Relaxed surfaces of SmTaN2O (Pmn21)

Miller indices refer to the conventional cell with roughly a = 8.0 Å, b = 5.7 Å, c = 5.6 Å. A slab's termination, or an adsorbate's site, needn't be the most stable one. Unless it was free, the lattice is the bulk crystal's, which may come from another functional.

A (010) slab (16 N, 8 O, 8 Sm and 8 Ta atoms), relaxed in r2SCAN:
40
Lattice="5.5856 0 0 0 7.979 0 0 0 26.1924" pbc="T T F"
O 3.823 2.13 7.892
O 3.823 5.849 7.892
N 0.48 3.989 8.505
Sm 2.991 0 8.555
N 5.324 0 8.878
Ta 5.447 2.102 8.96
Sm 2.727 3.989 8.963
Ta 5.447 5.877 8.96
N 1.753 1.701 9.856
N 1.753 6.278 9.856
N 4.55 2.335 10.604
N 4.55 5.644 10.604
Sm 0.009 0 11.423
Ta 2.721 1.986 11.489
Ta 2.721 5.993 11.489
N 2.367 3.989 11.581
N 3.286 0 11.78
Sm 5.558 3.989 12.07
O 1.163 1.635 12.76
O 1.163 6.344 12.76
O 3.956 2.354 13.432
O 3.956 5.625 13.432
Sm 2.765 0 14.123
N 0.493 3.989 14.412
N 5.16 0 14.611
Ta 5.513 2.004 14.703
Ta 5.513 5.975 14.703
Sm 2.802 3.989 14.769
N 1.758 1.654 15.588
N 1.758 6.325 15.588
N 4.546 2.288 16.337
N 4.546 5.69 16.337
Sm 5.52 0 17.229
Ta 2.654 1.887 17.232
Ta 2.654 6.092 17.232
N 2.531 3.989 17.315
Sm 0.198 3.989 17.637
N 3.273 0 17.688
O 1.03 1.86 18.301
O 1.03 6.119 18.301

A (010) slab with CO added as an adsorbate (1 C, 16 N, 9 O, 8 Sm and 8 Ta atoms), relaxed in r2SCAN with the first 28 atoms held:
42
Lattice="5.5856 0 0 0 7.979 0 0 0 26.1924" pbc="T T F"
O 3.823 2.13 6.642
O 3.823 5.849 6.642
Sm 2.991 0 7.305
N 0.48 3.989 7.255
N 5.324 0 7.628
Ta 5.447 2.102 7.71
Sm 2.727 3.989 7.713
Ta 5.447 5.877 7.71
N 1.753 1.701 8.606
N 1.753 6.278 8.606
N 4.55 2.335 9.354
N 4.55 5.644 9.354
Sm 0.009 0 10.173
Ta 2.721 1.986 10.239
Ta 2.721 5.993 10.239
N 2.367 3.989 10.331
N 3.286 0 10.53
Sm 5.558 3.989 10.82
O 1.163 1.635 11.51
O 1.163 6.344 11.51
O 3.956 2.354 12.182
O 3.956 5.625 12.182
Sm 2.765 0 12.873
N 0.493 3.989 13.162
N 5.16 0 13.361
Ta 5.513 2.004 13.453
Sm 2.802 3.989 13.519
Ta 5.513 5.975 13.453
N 1.716 1.614 14.376
N 1.717 6.39 14.393
N 4.468 5.637 15.049
N 4.479 2.317 15.055
Sm 5.576 0.008 15.944
N 2.338 4.019 15.974
Ta 2.67 6.204 16.048
Ta 2.68 1.794 16.069
N 3.337 0.008 16.504
Sm 0.037 3.984 16.457
C 3.08 3.75 17.037
O 1.034 6.144 17.046
O 1.016 1.826 17.057
O 3.621 4.763 17.657

A (010) slab with CO added as an adsorbate (1 C, 16 N, 9 O, 8 Sm and 8 Ta atoms), relaxed in r2SCAN with the first 28 atoms held:
42
Lattice="5.5856 0 0 0 7.979 0 0 0 26.1924" pbc="T T F"
O 3.823 2.13 6.642
O 3.823 5.849 6.642
Sm 2.991 0 7.305
N 0.48 3.989 7.255
N 5.324 0 7.628
Ta 5.447 2.102 7.71
Sm 2.727 3.989 7.713
Ta 5.447 5.877 7.71
N 1.753 1.701 8.606
N 1.753 6.278 8.606
N 4.55 2.335 9.354
N 4.55 5.644 9.354
Sm 0.009 0 10.173
Ta 2.721 1.986 10.239
Ta 2.721 5.993 10.239
N 2.367 3.989 10.331
N 3.286 0 10.53
Sm 5.558 3.989 10.82
O 1.163 1.635 11.51
O 1.163 6.344 11.51
O 3.956 2.354 12.182
O 3.956 5.625 12.182
Sm 2.765 0 12.873
N 0.493 3.989 13.162
N 5.16 0 13.361
Ta 5.513 2.004 13.453
Sm 2.802 3.989 13.519
Ta 5.513 5.975 13.453
N 1.758 1.658 14.341
N 1.758 6.321 14.341
N 4.543 2.285 15.085
N 4.543 5.694 15.085
Sm 5.519 0 15.978
Ta 2.651 1.889 15.988
Ta 2.651 6.09 15.987
N 2.54 3.99 16.09
N 3.274 0 16.444
Sm 0.171 3.99 16.398
O 1.03 1.849 17.056
O 1.031 6.131 17.056
C 4.449 4.028 18.861
O 3.859 4.054 19.817

A (010) slab with CO added as an adsorbate (1 C, 16 N, 9 O, 8 Sm and 8 Ta atoms), relaxed in r2SCAN with the first 28 atoms held:
42
Lattice="5.5856 0 0 0 7.979 0 0 0 26.1924" pbc="T T F"
O 3.823 2.13 6.642
O 3.823 5.849 6.642
Sm 2.991 0 7.305
N 0.48 3.989 7.255
N 5.324 0 7.628
Ta 5.447 2.102 7.71
Sm 2.727 3.989 7.713
Ta 5.447 5.877 7.71
N 1.753 1.701 8.606
N 1.753 6.278 8.606
N 4.55 2.335 9.354
N 4.55 5.644 9.354
Sm 0.009 0 10.173
Ta 2.721 1.986 10.239
Ta 2.721 5.993 10.239
N 2.367 3.989 10.331
N 3.286 0 10.53
Sm 5.558 3.989 10.82
O 1.163 1.635 11.51
O 1.163 6.344 11.51
O 3.956 2.354 12.182
O 3.956 5.625 12.182
Sm 2.765 0 12.873
N 0.493 3.989 13.162
N 5.16 0 13.361
Ta 5.513 2.004 13.453
Sm 2.802 3.989 13.519
Ta 5.513 5.975 13.453
N 1.752 6.337 14.338
N 1.74 1.647 14.364
N 4.536 2.293 15.086
N 4.544 5.691 15.084
Sm 5.541 -0.001 15.956
Ta 2.678 1.893 16.012
N 2.508 4.007 16.036
Ta 2.649 6.082 15.98
Sm 0.192 3.988 16.374
N 3.283 7.969 16.435
O 1.025 1.862 17.073
O 1.029 6.126 17.053
C 3.554 1.989 18.395
O 3.615 1.721 19.489
